Relaxed surfaces of MoCr2O6 (P42/mnm)

Miller indices refer to the conventional cell with roughly a = 4.6 Å, c = 8.8 Å. A slab's termination, or an adsorbate's site, needn't be the most stable one. Unless it was free, the lattice is the bulk crystal's, which may come from another functional.

A (110) slab with O added as an adsorbate (12 Cr, 6 Mo and 37 O atoms, net moment 4 μB), relaxed in r2SCAN+U with the first 18 atoms held:
55
Lattice="6.48 0 0 0 8.8518 0 0 0 23.6508" pbc="T T F"
O 6.478 2.971 6.028
O 6.469 5.845 6.099
O 6.469 8.705 6.121
O 1.978 1.413 7.134
O 4.481 1.41 7.114
Mo 6.472 4.371 7.112
O 1.98 4.395 7.199
O 4.483 4.392 7.188
O 1.995 7.369 7.224
O 4.473 7.366 7.24
Cr 6.471 1.436 7.273
Cr 6.472 7.4 7.254
Cr 3.23 2.918 7.37
Cr 3.233 5.847 7.417
Mo 3.233 8.836 7.541
O 6.469 3.018 8.58
O 6.474 5.888 8.582
O 6.471 8.847 8.636
O 3.235 0.016 9.32
O 3.234 2.858 9.254
O 3.231 5.942 9.302
O 1.285 1.43 10.515
O 5.177 1.431 10.514
Cr 6.468 2.952 10.547
O 1.305 4.4 10.539
Mo 3.23 4.424 10.507
O 5.158 4.402 10.54
Cr 6.472 5.864 10.493
Mo 0 8.849 10.52
O 1.261 7.449 10.594
Cr 3.237 7.42 10.63
O 5.208 7.453 10.599
Cr 3.24 1.462 10.655
O 3.236 0.135 11.831
O 3.236 2.944 11.834
O 3.228 5.917 11.798
O 6.477 0.122 12.471
O 6.474 2.822 12.471
O 6.474 5.845 12.543
Cr 3.233 5.982 13.635
Cr 3.232 3.024 13.678
Cr 6.476 7.509 13.726
Cr 0.003 1.582 13.839
O 1.982 7.507 13.844
O 4.487 7.503 13.847
O 1.982 1.535 13.91
O 4.482 1.532 13.908
O 1.957 4.504 13.885
O 4.512 4.503 13.878
Mo 6.473 4.639 14.022
Mo 3.24 0.08 14.232
O 6.477 0.245 14.859
O 6.478 3.062 14.947
O 6.47 5.992 15.114
O 3.238 0.041 15.906

A (110) slab with O2H added as an adsorbate (12 Cr, 1 H, 6 Mo and 38 O atoms, net moment 1 μB), relaxed in r2SCAN+U with the first 18 atoms held:
57
Lattice="6.48 0 0 0 8.8518 0 0 0 23.6508" pbc="T T F"
O 6.478 2.971 6.028
O 6.469 5.845 6.099
O 6.469 8.705 6.121
O 1.978 1.413 7.134
O 4.481 1.41 7.114
Mo 6.472 4.371 7.112
O 1.98 4.395 7.199
O 4.483 4.392 7.188
O 1.995 7.369 7.224
O 4.473 7.366 7.24
Cr 6.471 1.436 7.273
Cr 6.472 7.4 7.254
Cr 3.23 2.918 7.37
Cr 3.233 5.847 7.417
Mo 3.233 8.836 7.541
O 6.469 3.018 8.58
O 6.474 5.888 8.582
O 6.471 8.847 8.636
O 3.225 2.893 9.237
O 3.226 0.016 9.293
O 3.219 5.93 9.282
O 1.312 4.424 10.543
Mo 3.229 4.399 10.535
O 5.144 4.432 10.517
Cr 6.47 5.868 10.537
O 1.261 1.41 10.584
O 5.187 1.412 10.561
Cr 3.226 1.51 10.647
Cr 6.46 2.979 10.574
O 1.266 7.437 10.574
Cr 3.23 7.36 10.633
O 5.193 7.429 10.551
Mo 6.464 8.849 10.575
O 3.236 5.894 11.837
O 3.256 2.974 11.865
O 3.249 8.844 11.883
O 6.422 3.01 12.526
O 6.445 5.808 12.535
O 6.429 8.814 12.475
O 1.897 1.42 13.57
O 4.504 1.409 13.734
Cr 3.203 5.845 13.706
Mo 3.221 0.015 13.797
Cr 6.475 1.414 13.782
Cr 3.186 2.905 13.763
Cr 6.46 7.377 13.797
O 1.968 4.407 13.934
O 1.973 7.424 13.89
O 4.451 4.392 13.984
Mo 6.425 4.41 13.987
O 4.449 7.434 13.951
O 0.007 0.136 14.939
O 0.056 2.935 15.02
O 6.459 5.851 15.035
O 3.013 0.609 15.683
O 2.95 2.036 15.815
H 2.012 2.159 16.06

A (110) slab with O2H added as an adsorbate (12 Cr, 1 H, 6 Mo and 38 O atoms, net moment 2.9 μB), relaxed in r2SCAN+U with the first 18 atoms held:
57
Lattice="6.48 0 0 0 8.8518 0 0 0 23.6508" pbc="T T F"
O 6.478 2.971 6.028
O 6.469 5.845 6.099
O 6.469 8.705 6.121
O 1.978 1.413 7.134
O 4.481 1.41 7.114
Mo 6.472 4.371 7.112
O 1.98 4.395 7.199
O 4.483 4.392 7.188
O 1.995 7.369 7.224
O 4.473 7.366 7.24
Cr 6.471 1.436 7.273
Cr 6.472 7.4 7.254
Cr 3.23 2.918 7.37
Cr 3.233 5.847 7.417
Mo 3.233 8.836 7.541
O 6.469 3.018 8.58
O 6.474 5.888 8.582
O 6.471 8.847 8.636
O 3.227 2.908 9.25
O 3.226 0.02 9.322
O 3.219 5.924 9.296
O 5.204 1.44 10.546
O 1.292 4.402 10.537
Mo 3.231 4.402 10.523
O 5.166 4.412 10.512
Cr 6.471 5.872 10.507
Mo 6.464 8.839 10.524
O 1.246 1.438 10.568
Cr 3.227 1.513 10.62
Cr 6.464 2.983 10.566
O 1.269 7.445 10.572
Cr 3.231 7.37 10.601
O 5.192 7.437 10.55
O 3.235 5.902 11.826
O 3.249 0.002 11.882
O 3.261 2.983 11.857
O 6.425 2.983 12.405
O 6.431 8.811 12.47
O 6.445 5.816 12.556
O 1.893 1.448 13.538
Cr -0.001 1.416 13.734
O 4.508 1.432 13.707
Cr 3.187 2.92 13.741
Cr 3.207 5.867 13.681
Mo 3.226 0.029 13.767
Cr 6.462 7.423 13.809
O 1.958 4.429 13.9
O 4.466 4.412 13.948
O 1.975 7.441 13.896
Mo 6.43 4.518 13.996
O 4.453 7.452 13.95
O 0.011 0.18 14.932
O 0.045 2.971 14.916
O 6.462 5.885 15.108
O 3.004 0.645 15.65
O 2.939 2.071 15.783
H 2.001 2.188 16.03

A (110) slab with O2H added as an adsorbate (12 Cr, 1 H, 6 Mo and 38 O atoms, net moment 1 μB), relaxed in r2SCAN+U with the first 18 atoms held:
57
Lattice="6.48 0 0 0 8.8518 0 0 0 23.6508" pbc="T T F"
O 6.478 2.971 6.028
O 6.469 5.845 6.099
O 6.469 8.705 6.121
O 1.978 1.413 7.134
O 4.481 1.41 7.114
Mo 6.472 4.371 7.112
O 1.98 4.395 7.199
O 4.483 4.392 7.188
O 1.995 7.369 7.224
O 4.473 7.366 7.24
Cr 6.471 1.436 7.273
Cr 6.472 7.4 7.254
Cr 3.23 2.918 7.37
Cr 3.233 5.847 7.417
Mo 3.233 8.836 7.541
O 6.469 3.018 8.58
O 6.474 5.888 8.582
O 6.471 8.847 8.636
O 3.239 2.876 9.249
O 3.237 0.004 9.332
O 3.229 5.936 9.298
Mo 3.243 4.375 10.448
Cr 6.475 2.967 10.547
O 1.317 4.424 10.523
O 5.16 4.432 10.524
Cr 0.003 5.873 10.492
Mo 6.456 8.841 10.524
O 1.25 1.429 10.564
O 5.206 1.434 10.558
O 1.268 7.449 10.58
O 5.197 7.436 10.586
Cr 3.223 1.459 10.679
Cr 3.216 7.415 10.661
O 3.253 2.972 11.838
O 3.219 5.914 11.813
O 3.23 0.003 11.97
O 6.454 2.977 12.418
O 6.458 0.017 12.478
O 0.024 5.827 12.53
Cr 3.261 5.946 13.567
O 1.926 1.543 13.713
Cr 6.466 1.562 13.656
Cr 3.216 3.009 13.68
O 4.477 1.476 13.835
O 4.497 7.309 13.765
Cr 6.452 7.431 13.754
O 2.019 4.543 13.923
O 4.502 4.494 13.855
O 1.997 7.432 13.863
Mo 3.186 0.077 14.023
Mo 6.461 4.601 14.013
O 0.001 3.062 14.908
O 0 0.097 14.983
O 6.464 5.948 15.13
H 5.796 0.117 15.665
O 2.758 0.574 15.827
O 3.779 8.475 15.805

A (110) slab with O2H added as an adsorbate (12 Cr, 1 H, 6 Mo and 38 O atoms, net moment 1 μB), relaxed in r2SCAN+U with the first 18 atoms held:
57
Lattice="6.48 0 0 0 8.8518 0 0 0 23.6508" pbc="T T F"
O 6.478 2.971 6.028
O 6.469 5.845 6.099
O 6.469 8.705 6.121
O 1.978 1.413 7.134
O 4.481 1.41 7.114
Mo 6.472 4.371 7.112
O 1.98 4.395 7.199
O 4.483 4.392 7.188
O 1.995 7.369 7.224
O 4.473 7.366 7.24
Cr 6.471 1.436 7.273
Cr 6.472 7.4 7.254
Cr 3.23 2.918 7.37
Cr 3.233 5.847 7.417
Mo 3.233 8.836 7.541
O 6.469 3.018 8.58
O 6.474 5.888 8.582
O 6.471 8.847 8.636
O 3.223 0.007 9.336
O 3.223 2.963 9.285
O 3.216 5.873 9.314
O 1.315 4.425 10.544
Mo 3.227 4.403 10.525
O 5.139 4.433 10.512
Cr 6.469 5.874 10.522
Mo 6.463 8.846 10.533
O 1.259 1.419 10.585
O 5.184 1.421 10.561
Cr 3.224 1.488 10.643
Cr 6.458 2.979 10.562
O 1.268 7.432 10.585
Cr 3.23 7.356 10.633
O 5.189 7.423 10.559
O 3.256 3.055 11.855
O 3.238 5.839 11.857
O 3.25 8.837 11.879
O 6.413 3.017 12.519
O 6.424 8.824 12.465
O 6.438 5.801 12.55
O 1.904 1.441 13.537
O 4.491 1.43 13.725
Cr 6.472 1.438 13.744
Cr 3.2 5.861 13.733
Mo 3.215 0.035 13.797
Cr 3.178 2.927 13.778
Cr 6.455 7.407 13.794
O 1.971 7.438 13.888
O 1.968 4.429 13.958
O 4.442 4.409 14.018
Mo 6.418 4.451 13.996
O 4.443 7.453 13.958
O 0.007 0.165 14.918
O 0.065 2.952 14.998
O 6.457 5.877 15.058
O 2.981 0.65 15.672
O 2.9 2.08 15.785
H 1.949 2.199 15.995

A (110) slab with O2H added as an adsorbate (12 Cr, 1 H, 6 Mo and 38 O atoms, net moment 1 μB), relaxed in r2SCAN+U with the first 18 atoms held:
57
Lattice="6.48 0 0 0 8.8518 0 0 0 23.6508" pbc="T T F"
O 6.478 2.971 6.028
O 6.469 5.845 6.099
O 6.469 8.705 6.121
O 1.978 1.413 7.134
O 4.481 1.41 7.114
Mo 6.472 4.371 7.112
O 1.98 4.395 7.199
O 4.483 4.392 7.188
O 1.995 7.369 7.224
O 4.473 7.366 7.24
Cr 6.471 1.436 7.273
Cr 6.472 7.4 7.254
Cr 3.23 2.918 7.37
Cr 3.233 5.847 7.417
Mo 3.233 8.836 7.541
O 6.469 3.018 8.58
O 6.474 5.888 8.582
O 6.471 8.847 8.636
O 3.225 0.002 9.322
O 3.227 2.899 9.255
O 3.22 5.918 9.294
Mo 6.466 0.007 10.514
Cr 6.462 2.985 10.534
O 1.297 4.439 10.539
Mo 3.228 4.396 10.526
O 5.159 4.444 10.518
Cr 6.468 5.88 10.527
O 5.201 7.418 10.538
O 1.258 1.41 10.587
O 5.191 1.413 10.568
Cr 3.226 1.498 10.621
O 1.257 7.425 10.559
Cr 3.23 7.355 10.604
O 3.237 5.885 11.838
O 3.254 2.961 11.858
O 3.247 8.836 11.888
O 6.451 5.874 12.431
O 6.431 3.018 12.541
O 6.432 8.788 12.472
O 1.886 1.38 13.579
O 4.52 1.37 13.725
Cr 3.194 2.86 13.735
Cr 3.209 5.803 13.694
Cr 6.46 7.305 13.705
Cr 6.473 1.307 13.8
Mo 3.223 8.818 13.767
O 1.956 4.356 13.909
O 1.976 7.378 13.869
O 4.456 7.385 13.921
Mo 6.435 4.237 14.016
O 4.468 4.344 13.959
O 0.006 0.026 14.929
O 6.462 5.781 14.919
O 0.051 2.855 15.12
O 3.038 0.559 15.661
O 2.994 1.984 15.81
H 2.071 2.11 16.1

A (110) slab (12 Cr, 6 Mo and 36 O atoms, net moment 2 μB), relaxed in r2SCAN+U with the first 18 atoms held:
54
Lattice="6.48 0 0 0 8.8518 0 0 0 23.6508" pbc="T T F"
O 6.478 2.971 6.028
O 6.469 5.845 6.099
O 6.469 8.705 6.121
O 1.978 1.413 7.134
O 4.481 1.41 7.114
Mo 6.472 4.371 7.112
O 1.98 4.395 7.199
O 4.483 4.392 7.188
O 1.995 7.369 7.224
O 4.473 7.366 7.24
Cr 6.471 1.436 7.273
Cr 6.472 7.4 7.254
Cr 3.23 2.918 7.37
Cr 3.233 5.847 7.417
Mo 3.233 8.836 7.541
O 6.469 3.018 8.58
O 6.474 5.888 8.582
O 6.471 8.847 8.636
O 3.233 0.001 9.33
O 3.235 2.996 9.273
O 3.23 5.849 9.303
Cr 6.474 5.871 10.541
O 1.275 1.422 10.555
O 5.187 1.421 10.556
Cr 3.232 1.532 10.559
Cr 6.471 2.97 10.591
O 1.323 4.419 10.567
Mo 3.232 4.421 10.573
O 5.141 4.421 10.567
Cr 3.234 7.327 10.575
O 1.276 7.427 10.572
O 5.192 7.427 10.574
Mo 6.473 8.851 10.555
O 3.232 0.007 11.795
O 3.236 3.002 11.849
O 3.229 5.851 11.855
O 6.475 0.015 12.482
O 6.471 2.955 12.558
O 6.475 5.805 12.554
Mo 3.235 0.025 13.584
Cr 3.234 2.98 13.746
Cr 3.237 5.898 13.759
Cr 6.477 7.421 13.826
Cr 6.476 1.448 13.863
O 1.987 1.485 13.928
O 4.481 1.48 13.943
O 2 7.419 13.938
O 4.474 7.418 13.921
O 1.991 4.441 13.971
O 4.48 4.438 13.964
Mo 6.475 4.478 14.026
O 0 0.132 14.988
O 6.478 3.003 15.037
O 6.469 5.888 15.096
